Relaxed structures: I4/mmm Pt2Si(101) on R-3m PtTe(0001)

1 cell of Pt2Si(101) on 1 of PtTe(0001), with [010] along [1-210]; the film is strained by +0.6% and −3.9% in the plane and +2.0% along its normal. The learned potential PET-MAD placed the film on the substrate, for up to three pairs of terminations. DFT then relaxed up to 6 Å on each side of the interface, with the rest of the substrate held and the rest of the film rigid, and the same atoms of each slab alone.

The interface (12 Pt, 4 Si and 4 Te atoms), relaxed in r2SCAN+rVV10:
20
Lattice="3.96 0 0 -1.98 3.4294 0 0 0 38.4" pbc="T T F"
Te 1.974 3.427 6.893
Pt -0.005 2.284 8.128
Pt 1.976 1.142 9.615
Te 3.956 0 10.868
Te 0 2.283 13.61
Pt 1.978 1.141 14.844
Pt -1.975 3.423 16.327
Te 0.008 2.279 17.556
Pt -0.002 2.283 20.154
Si 1.979 3.427 20.818
Pt 1.979 1.14 21.78
Pt 1.979 3.429 23.389
Si 1.981 1.141 24.219
Pt 0.003 2.282 25.058
Pt 1.982 1.263 26.714
Si 0.002 2.409 27.549
Pt 0.002 0.134 28.387
Pt 0 2.426 29.986
Si -0.001 0.139 30.956
Pt 1.979 1.283 31.513

The slab of R-3m PtTe(0001) alone (4 Pt and 4 Te atoms), relaxed in r2SCAN+rVV10:
8
Lattice="3.96 0 0 -1.98 3.4294 0 0 0 24" pbc="T T F"
Te 1.974 3.427 6.66
Pt -0.005 2.284 7.895
Pt 1.976 1.142 9.382
Te 3.956 0 10.635
Te -0.01 2.291 13.366
Pt 1.974 1.146 14.617
Pt 3.951 0.005 16.093
Te -0.007 2.291 17.333

The strained slab of I4/mmm Pt2Si(101) alone (8 Pt and 4 Si atoms), relaxed in r2SCAN+rVV10:
12
Lattice="3.96 0 0 -1.98 3.4294 0 0 0 25.6" pbc="T T F"
Pt -0.001 2.284 7.175
Si -1.979 3.429 7.747
Pt 1.981 1.143 8.686
Pt 0.002 0.006 10.292
Si 1.985 1.15 11.135
Pt 0.006 2.293 11.972
Pt 1.986 1.274 13.628
Si 0.006 2.42 14.464
Pt 0.006 0.146 15.301
Pt 0.004 2.437 16.901
Si 0.003 0.15 17.87
Pt 1.982 1.294 18.428
